Relaxed structures from a DFT study of cyclo[CCCHCHCH] adsorbed on Al-terminated θ-CuAl2(001)

They can include metastable forms and reference structures, such as a clean host or a free molecule. Learned potentials proposed many of the starting structures, and made any amorphous part.

A slab (Al64C5Cu24H3), relaxed in rev-vdW-DF2 with the first 48 atoms held:
96
Lattice="12.0884 0 0 0 12.0884 0 0 0 25" pbc="T T F"
Al 3.979 0.957 6
Al 10.023 0.957 6
Al 0.957 2.065 6
Al 7.001 2.065 6
Al 5.088 3.979 6
Al 11.132 3.979 6
Al 2.065 5.088 6
Al 8.11 5.088 6
Al 3.979 7.001 6
Al 10.023 7.001 6
Al 0.957 8.11 6
Al 7.001 8.11 6
Al 5.088 10.023 6
Al 11.132 10.023 6
Al 2.065 11.132 6
Al 8.11 11.132 6
Cu 0 0 7.218
Cu 6.044 0 7.218
Cu 3.022 3.022 7.218
Cu 9.066 3.022 7.218
Cu 0 6.044 7.218
Cu 6.044 6.044 7.218
Cu 3.022 9.066 7.218
Cu 9.066 9.066 7.218
Al 2.065 0.957 8.435
Al 8.11 0.957 8.435
Al 5.088 2.065 8.435
Al 11.132 2.065 8.435
Al 0.957 3.979 8.435
Al 7.001 3.979 8.435
Al 3.979 5.088 8.435
Al 10.023 5.088 8.435
Al 2.065 7.001 8.435
Al 8.11 7.001 8.435
Al 5.088 8.11 8.435
Al 11.132 8.11 8.435
Al 0.957 10.023 8.435
Al 7.001 10.023 8.435
Al 3.979 11.132 8.435
Al 10.023 11.132 8.435
Cu 0 0 9.653
Cu 6.044 0 9.653
Cu 3.022 3.022 9.653
Cu 9.066 3.022 9.653
Cu 0 6.044 9.653
Cu 6.044 6.044 9.653
Cu 3.022 9.066 9.653
Cu 9.066 9.066 9.653
Al 3.981 0.957 10.784
Al 9.985 0.97 10.797
Al 0.94 2.083 10.806
Al 11.138 3.97 10.813
Al 2.101 5.076 10.788
Al 8.143 5.124 10.757
Al 3.99 6.976 10.779
Al 10.05 7.02 10.817
Al 6.998 8.132 10.793
Al 5.094 9.997 10.79
Al 2.07 11.134 10.811
Al 8.104 11.156 10.802
Al 6.959 2.075 10.861
Al 5.091 3.988 10.893
Al 0.954 8.106 10.865
Al 11.132 10.023 10.858
Cu 6.093 6.075 12.073
Cu 2.999 8.982 12.139
Cu 9.079 9.135 12.143
Cu 6.034 12.057 12.104
Cu 12.027 12.085 12.136
Cu 3.07 3.027 12.155
Cu 8.99 3.054 12.152
Cu 0.091 6.047 12.15
Al 2.002 0.901 13.082
Al 11.099 2.094 13.119
Al 0.918 3.909 13.093
Al 10.07 5.148 13.094
Al 2.423 6.648 13.067
Al 8.2 7.027 13.061
Al 5.082 8.066 13.147
Al 11.157 8.123 13.142
Al 0.91 9.989 13.124
Al 6.939 9.959 13.099
Al 3.91 11.038 13.076
Al 9.754 11.409 13.064
Al 7.244 4.295 13.286
Al 7.852 1.207 13.405
Al 4.622 1.54 13.379
Al 4.386 4.818 13.516
C 5.76 2.411 14.691
C 5.728 3.85 14.726
C 6.903 1.96 15.447
C 6.881 4.253 15.541
H 7.049 0.94 15.817
H 7.113 5.275 15.85
C 7.561 3.104 15.982
H 8.447 3.094 16.615

A slab (Al64C5Cu24H3), relaxed in rev-vdW-DF2 with the first 48 atoms held:
96
Lattice="12.0884 0 0 0 12.0884 0 0 0 25" pbc="T T F"
Al 3.979 0.957 6
Al 10.023 0.957 6
Al 0.957 2.065 6
Al 7.001 2.065 6
Al 5.088 3.979 6
Al 11.132 3.979 6
Al 2.065 5.088 6
Al 8.11 5.088 6
Al 3.979 7.001 6
Al 10.023 7.001 6
Al 0.957 8.11 6
Al 7.001 8.11 6
Al 5.088 10.023 6
Al 11.132 10.023 6
Al 2.065 11.132 6
Al 8.11 11.132 6
Cu 0 0 7.218
Cu 6.044 0 7.218
Cu 3.022 3.022 7.218
Cu 9.066 3.022 7.218
Cu 0 6.044 7.218
Cu 6.044 6.044 7.218
Cu 3.022 9.066 7.218
Cu 9.066 9.066 7.218
Al 2.065 0.957 8.435
Al 8.11 0.957 8.435
Al 5.088 2.065 8.435
Al 11.132 2.065 8.435
Al 0.957 3.979 8.435
Al 7.001 3.979 8.435
Al 3.979 5.088 8.435
Al 10.023 5.088 8.435
Al 2.065 7.001 8.435
Al 8.11 7.001 8.435
Al 5.088 8.11 8.435
Al 11.132 8.11 8.435
Al 0.957 10.023 8.435
Al 7.001 10.023 8.435
Al 3.979 11.132 8.435
Al 10.023 11.132 8.435
Cu 0 0 9.653
Cu 6.044 0 9.653
Cu 3.022 3.022 9.653
Cu 9.066 3.022 9.653
Cu 0 6.044 9.653
Cu 6.044 6.044 9.653
Cu 3.022 9.066 9.653
Cu 9.066 9.066 9.653
Al 3.977 0.934 10.814
Al 9.99 0.923 10.837
Al 0.962 2.082 10.818
Al 7.014 2.056 10.808
Al 5.118 3.959 10.82
Al 11.148 3.984 10.818
Al 2.088 5.11 10.802
Al 8.117 5.101 10.816
Al 3.988 7.01 10.844
Al 10 6.999 10.814
Al 0.937 8.14 10.82
Al 6.992 8.13 10.813
Al 5.108 10.014 10.813
Al 11.121 10.037 10.809
Al 2.079 11.139 10.816
Al 8.09 11.112 10.943
Cu 0 0.027 12.127
Cu 3.05 3.006 12.121
Cu 9.093 3.022 12.127
Cu 6.037 6.046 12.127
Cu 12.073 6.072 12.121
Cu 3.024 9.059 12.127
Cu 9.047 9.082 12.117
Cu 6.059 12.07 12.116
Al 11.259 2.193 13.041
Al 2.141 0.894 13.091
Al 5.145 2.076 13.105
Al 1.012 4.034 13.133
Al 6.995 3.957 13.113
Al 3.942 5.111 13.096
Al 9.96 5.163 13.091
Al 2.089 6.964 13.095
Al 8.094 7.02 13.135
Al 5.209 8.231 13.072
Al 11.142 8.167 13.104
Al 0.935 10.017 13.112
Al 3.998 11.117 13.135
Al 8.053 1.058 13.192
Al 10.127 11.074 13.194
Al 7.037 10.06 13.485
C 8.96 11.981 14.552
C 7.94 10.97 14.958
C 9.499 0.442 15.789
H 10.271 1.21 15.859
C 7.922 10.965 16.35
C 8.867 11.912 16.854
H 7.284 10.336 16.973
H 9.061 0.025 17.907

A slab (Al64C5Cu24H3), relaxed in rev-vdW-DF2 with the first 48 atoms held:
96
Lattice="12.0884 0 0 0 12.0884 0 0 0 25" pbc="T T F"
Al 3.979 0.957 6
Al 10.023 0.957 6
Al 0.957 2.065 6
Al 7.001 2.065 6
Al 5.088 3.979 6
Al 11.132 3.979 6
Al 2.065 5.088 6
Al 8.11 5.088 6
Al 3.979 7.001 6
Al 10.023 7.001 6
Al 0.957 8.11 6
Al 7.001 8.11 6
Al 5.088 10.023 6
Al 11.132 10.023 6
Al 2.065 11.132 6
Al 8.11 11.132 6
Cu 0 0 7.218
Cu 6.044 0 7.218
Cu 3.022 3.022 7.218
Cu 9.066 3.022 7.218
Cu 0 6.044 7.218
Cu 6.044 6.044 7.218
Cu 3.022 9.066 7.218
Cu 9.066 9.066 7.218
Al 2.065 0.957 8.435
Al 8.11 0.957 8.435
Al 5.088 2.065 8.435
Al 11.132 2.065 8.435
Al 0.957 3.979 8.435
Al 7.001 3.979 8.435
Al 3.979 5.088 8.435
Al 10.023 5.088 8.435
Al 2.065 7.001 8.435
Al 8.11 7.001 8.435
Al 5.088 8.11 8.435
Al 11.132 8.11 8.435
Al 0.957 10.023 8.435
Al 7.001 10.023 8.435
Al 3.979 11.132 8.435
Al 10.023 11.132 8.435
Cu 0 0 9.653
Cu 6.044 0 9.653
Cu 3.022 3.022 9.653
Cu 9.066 3.022 9.653
Cu 0 6.044 9.653
Cu 6.044 6.044 9.653
Cu 3.022 9.066 9.653
Cu 9.066 9.066 9.653
Al 3.99 0.932 10.778
Al 10.052 0.977 10.817
Al 6.997 2.089 10.793
Al 5.094 3.954 10.791
Al 2.071 5.091 10.811
Al 8.104 5.112 10.802
Al 3.983 7.002 10.785
Al 9.986 7.015 10.797
Al 0.939 8.128 10.807
Al 11.138 10.015 10.813
Al 2.101 11.12 10.788
Al 8.146 11.171 10.754
Al 0.954 2.063 10.864
Al 11.132 3.979 10.858
Al 6.959 8.119 10.862
Al 5.091 10.032 10.894
Cu 6.092 0.033 12.071
Cu 2.999 2.94 12.139
Cu 9.078 3.091 12.142
Cu 6.037 6.013 12.106
Cu 12.027 6.042 12.136
Cu 0.091 0.003 12.15
Cu 3.07 9.071 12.155
Cu 8.991 9.1 12.152
Al 2.419 0.607 13.065
Al 8.199 0.983 13.06
Al 5.079 2.02 13.149
Al 11.155 2.078 13.143
Al 0.908 3.944 13.122
Al 6.935 3.911 13.097
Al 3.913 4.994 13.079
Al 9.755 5.365 13.065
Al 2.004 6.945 13.081
Al 11.099 8.138 13.122
Al 0.919 9.953 13.093
Al 10.069 11.194 13.095
Al 7.233 10.33 13.274
Al 7.855 7.253 13.405
Al 4.624 7.585 13.38
Al 4.382 10.865 13.514
C 5.76 8.459 14.692
C 5.724 9.898 14.725
C 6.906 8.012 15.446
C 6.879 10.306 15.536
H 7.056 6.993 15.817
H 7.11 11.329 15.842
C 7.562 9.16 15.976
H 8.45 9.154 16.608

A slab (Al64C5Cu24H3), relaxed in rev-vdW-DF2 with the first 48 atoms held:
96
Lattice="12.0884 0 0 0 12.0884 0 0 0 25" pbc="T T F"
Al 3.979 0.957 6
Al 10.023 0.957 6
Al 0.957 2.065 6
Al 7.001 2.065 6
Al 5.088 3.979 6
Al 11.132 3.979 6
Al 2.065 5.088 6
Al 8.11 5.088 6
Al 3.979 7.001 6
Al 10.023 7.001 6
Al 0.957 8.11 6
Al 7.001 8.11 6
Al 5.088 10.023 6
Al 11.132 10.023 6
Al 2.065 11.132 6
Al 8.11 11.132 6
Cu 0 0 7.218
Cu 6.044 0 7.218
Cu 3.022 3.022 7.218
Cu 9.066 3.022 7.218
Cu 0 6.044 7.218
Cu 6.044 6.044 7.218
Cu 3.022 9.066 7.218
Cu 9.066 9.066 7.218
Al 2.065 0.957 8.435
Al 8.11 0.957 8.435
Al 5.088 2.065 8.435
Al 11.132 2.065 8.435
Al 0.957 3.979 8.435
Al 7.001 3.979 8.435
Al 3.979 5.088 8.435
Al 10.023 5.088 8.435
Al 2.065 7.001 8.435
Al 8.11 7.001 8.435
Al 5.088 8.11 8.435
Al 11.132 8.11 8.435
Al 0.957 10.023 8.435
Al 7.001 10.023 8.435
Al 3.979 11.132 8.435
Al 10.023 11.132 8.435
Cu 0 0 9.653
Cu 6.044 0 9.653
Cu 3.022 3.022 9.653
Cu 9.066 3.022 9.653
Cu 0 6.044 9.653
Cu 6.044 6.044 9.653
Cu 3.022 9.066 9.653
Cu 9.066 9.066 9.653
Al 3.979 0.947 10.809
Al 7.024 2.042 10.805
Al 0.933 2.063 10.779
Al 5.108 3.944 10.809
Al 11.129 3.955 10.779
Al 8.124 5.115 10.782
Al 3.95 6.972 10.803
Al 10.013 7.001 10.809
Al 0.921 8.131 10.809
Al 6.989 8.12 10.82
Al 5.098 10.011 10.82
Al 11.108 10.047 10.806
Al 2.093 11.147 10.781
Al 10.048 0.982 10.933
Al 2.055 5.077 10.869
Al 8.162 11.184 10.87
Cu 0.01 0.008 12.1
Cu 9.073 3.032 12.1
Cu 6.033 6.03 12.109
Cu 3.007 9.055 12.109
Cu 9.051 9.087 12.138
Cu 6.064 12.073 12.137
Cu 2.969 3.022 12.151
Cu -0.001 5.991 12.151
Al 0.637 3.66 13.042
Al 2.124 0.882 13.078
Al 5.055 2.097 13.104
Al 6.975 3.984 13.07
Al 3.945 5.117 13.103
Al 9.948 5.146 13.078
Al 2.095 6.967 13.103
Al 8.089 6.994 13.123
Al 5.069 8.091 13.115
Al 11.164 8.079 13.103
Al 6.915 9.937 13.082
Al 0.962 9.998 13.07
Al 3.972 11.111 13.124
Al 7.721 1.283 13.365
Al 10.35 10.745 13.366
Al 10.858 1.795 13.725
C 9.058 1.024 14.789
C 10.091 12.083 14.789
C 11.127 0.448 15.679
C 9.507 2.062 15.679
H 8.981 2.997 15.874
H 12.065 12.014 15.874
C 10.759 1.698 16.229
H 11.353 2.295 16.919
